Relaxed structures from a DFT study of Cl on N's site in TaN (P-6m2)

They can include metastable forms and reference structures, such as a clean host or a free molecule. Learned potentials proposed many of the starting structures, and made any amorphous part.

A periodic cell (ClN47Ta48), relaxed in PBEsol:
96
Lattice="0 -10.1294 0 -8.7723 5.0647 0 0 0 -11.4834" pbc="T T T"
Ta -0.074 -5.021 -11.424
Ta -7.31 -2.617 -11.424
Ta -5.774 0.044 -11.424
N -2.933 -3.37 -10.05
N -7.31 4.211 -10.05
N -0.008 -8.454 -10.035
N -2.915 -8.435 -10.05
N -4.386 -5.908 -10.046
N -1.478 -5.908 -10.035
N -5.84 -3.389 -10.035
N -0.008 -3.362 -10.035
N -7.31 -0.843 -10.033
N -4.37 -0.843 -10.035
N -1.462 -0.843 -10.046
N -5.84 1.703 -10.035
Ta -4.382 -7.594 -8.611
Ta -1.463 -7.597 -8.611
Ta -5.848 -5.069 -8.611
Ta -2.928 -5.062 -8.611
Ta 0 -5.064 -8.603
Ta -7.31 -2.532 -8.603
Ta -4.385 -2.532 -8.611
Ta -1.466 -2.529 -8.611
Ta -5.848 0.001 -8.603
Ta -2.92 0.003 -8.611
Ta 0 -0.004 -8.611
Ta -7.31 2.534 -8.611
N -2.921 -8.439 -7.18
N -0.001 -8.445 -7.18
N -4.386 -5.908 -7.18
N -1.466 -5.907 -7.18
N -5.847 -3.38 -7.18
N -2.927 -3.374 -7.18
N -0.003 -3.372 -7.18
N -7.31 -0.843 -7.18
N -4.382 -0.842 -7.18
N -1.462 -0.843 -7.18
N -5.845 1.692 -7.18
N -7.31 4.218 -7.18
Ta 0 -5.064 -5.756
Ta -7.31 -2.532 -5.756
Ta -5.848 0.001 -5.756
Ta -4.382 -7.594 -5.748
Ta -1.463 -7.597 -5.749
Ta -5.848 -5.069 -5.748
Ta -2.928 -5.062 -5.748
Ta -4.385 -2.532 -5.749
Ta -1.466 -2.529 -5.748
Ta -2.92 0.003 -5.748
Ta 0 -0.004 -5.748
Ta -7.31 2.534 -5.749
N -0.008 -8.454 -4.324
N -2.915 -8.435 -4.309
N -4.386 -5.908 -4.313
N -1.477 -5.908 -4.324
N -5.84 -3.389 -4.324
N -2.933 -3.37 -4.309
N -0.008 -3.362 -4.324
N -7.31 -0.843 -4.327
N -4.37 -0.843 -4.324
N -1.462 -0.843 -4.313
N -5.84 1.703 -4.324
N -7.31 4.211 -4.309
Ta -4.373 -7.587 -2.876
Ta -1.455 -7.592 -2.875
Ta -5.846 -5.08 -2.876
Ta -2.939 -5.058 -2.876
Ta -0.074 -5.021 -2.935
Ta -7.31 -2.617 -2.935
Ta -4.393 -2.528 -2.875
Ta -1.474 -2.522 -2.876
Ta -5.774 0.044 -2.935
Ta -2.909 0.007 -2.876
Ta -0.002 -0.015 -2.876
Ta -7.31 2.525 -2.875
N -2.909 -8.432 -1.438
N -4.386 -5.908 -1.438
N -1.475 -5.89 -1.438
N -8.763 -3.396 -1.438
N -5.858 -3.396 -1.438
N -2.939 -3.367 -1.438
N -0.022 -3.374 -1.438
Cl -7.31 -0.843 -1.438
N -4.373 -0.825 -1.438
N -1.462 -0.843 -1.438
N -5.826 1.691 -1.438
N -7.31 4.204 -1.438
Ta -4.373 -7.587 0
Ta -1.455 -7.592 -0.001
Ta -5.846 -5.08 0
Ta -2.939 -5.058 0
Ta -4.393 -2.528 -0.001
Ta -1.474 -2.522 0
Ta -2.909 0.007 0
Ta -0.002 -0.015 0
Ta -7.31 2.525 -0.001
